Relaxed surfaces of La6Se2RhBi3 (C2/m)

Miller indices refer to the conventional cell with roughly a = 7.8 Å, b = 13.5 Å, c = 7.8 Å, beta = 109.5°. A slab's termination, or an adsorbate's site, needn't be the most stable one. Unless it was free, the lattice is the bulk crystal's, which may come from another functional.

A (10-1) slab with N added as an adsorbate (9 Bi, 18 La, 1 N, 3 Rh and 6 Se atoms, net moment 1.1 μB), relaxed in RPBE with the first 23 atoms held:
37
Lattice="9.106 0 0 0 13.6484 0 0 0 22.4323" pbc="T T F"
Bi 4.556 2.346 6.527
Bi 4.546 6.824 6.518
Bi 4.556 11.302 6.527
La 2.218 0 6.794
Se 9.103 2.265 6.8
La 2.107 4.618 6.795
La 2.107 9.031 6.795
Se 9.103 11.383 6.8
La 6.978 4.664 6.923
La 6.978 8.984 6.923
Rh 9.002 6.824 7.03
La 6.865 0 7.236
La 9.019 6.824 9.804
La 4.694 2.22 9.948
La 4.694 11.429 9.948
Bi 2.262 0 9.966
Rh 6.815 0 9.966
La 8.935 2.22 9.984
Bi 2.262 4.479 9.966
Se 6.815 4.562 9.966
Se 6.815 9.086 9.966
Bi 2.262 9.169 9.966
La 8.935 11.429 9.984
La 4.595 6.76 10.069
La 6.784 0.043 12.721
Rh 4.585 6.353 12.884
Se 4.535 2.22 13.129
La 6.644 4.637 13.07
Se 4.528 11.598 13.053
La 2.305 0.051 13.173
La 2.452 4.636 13.155
La 6.549 9.087 13.216
Bi 9.075 6.855 13.343
La 2.539 9.097 13.29
Bi 9.088 2.368 13.352
Bi 9.083 11.452 13.431
N 4.561 8.218 13.63

A (10-1) slab with N added as an adsorbate (9 Bi, 18 La, 1 N, 3 Rh and 6 Se atoms), relaxed in RPBE with the first 23 atoms held:
37
Lattice="9.106 0 0 0 13.6484 0 0 0 22.4323" pbc="T T F"
Bi 4.556 2.346 6.527
Bi 4.546 6.824 6.518
Bi 4.556 11.302 6.527
La 2.218 0 6.794
Se 9.103 2.265 6.8
La 2.107 4.618 6.795
La 2.107 9.031 6.795
Se 9.103 11.383 6.8
La 6.978 4.664 6.923
La 6.978 8.984 6.923
Rh 9.002 6.824 7.03
La 6.865 0 7.236
La 9.019 6.824 9.804
La 4.694 2.22 9.948
La 4.694 11.429 9.948
Bi 2.262 0 9.966
Rh 6.815 0 9.966
La 8.935 2.22 9.984
Bi 2.262 4.479 9.966
Se 6.815 4.562 9.966
Se 6.815 9.086 9.966
Bi 2.262 9.169 9.966
La 8.935 11.429 9.984
La 4.586 6.813 10.213
N 6.874 1.877 11.322
La 6.78 0.09 12.816
La 6.801 3.812 12.799
Rh 4.563 6.946 12.94
La 6.604 8.881 13.043
La 2.419 8.819 13.126
Se 4.52 11.241 13.11
La 2.316 4.445 13.197
La 2.334 13.455 13.208
Bi 8.949 6.595 13.284
Se 4.321 2.115 13.449
Bi 9.05 11.145 13.365
Bi 0.189 2.091 13.909

A (10-1) slab (9 Bi, 18 La, 3 Rh and 6 Se atoms, net moment 0.9 μB), relaxed in RPBE with the first 23 atoms held:
36
Lattice="9.106 0 0 0 13.6484 0 0 0 22.4323" pbc="T T F"
Bi 4.556 2.346 6.527
Bi 4.546 6.824 6.518
Bi 4.556 11.302 6.527
La 2.218 0 6.794
Se 9.103 2.265 6.8
La 2.107 4.618 6.795
La 2.107 9.031 6.795
Se 9.103 11.383 6.8
La 6.978 4.664 6.923
La 6.978 8.984 6.923
Rh 9.002 6.824 7.03
La 6.865 0 7.236
La 9.019 6.824 9.804
La 4.694 2.22 9.948
La 4.694 11.429 9.948
Bi 2.262 0 9.966
Rh 6.815 0 9.966
La 8.935 2.22 9.984
Bi 2.262 4.479 9.966
Se 6.815 4.562 9.966
Se 6.815 9.086 9.966
Bi 2.262 9.169 9.966
La 8.935 11.429 9.984
La 4.608 6.824 10.124
La 6.762 -0.001 12.699
Rh 4.628 6.806 12.903
La 6.644 4.673 13.012
La 6.661 8.987 13.009
La 2.304 0 13.136
Se 4.525 2.266 13.132
La 2.412 4.612 13.138
La 2.413 9.035 13.136
Se 4.527 11.378 13.133
Bi 9.07 2.346 13.406
Bi 9.083 6.826 13.418
Bi 9.075 11.304 13.407
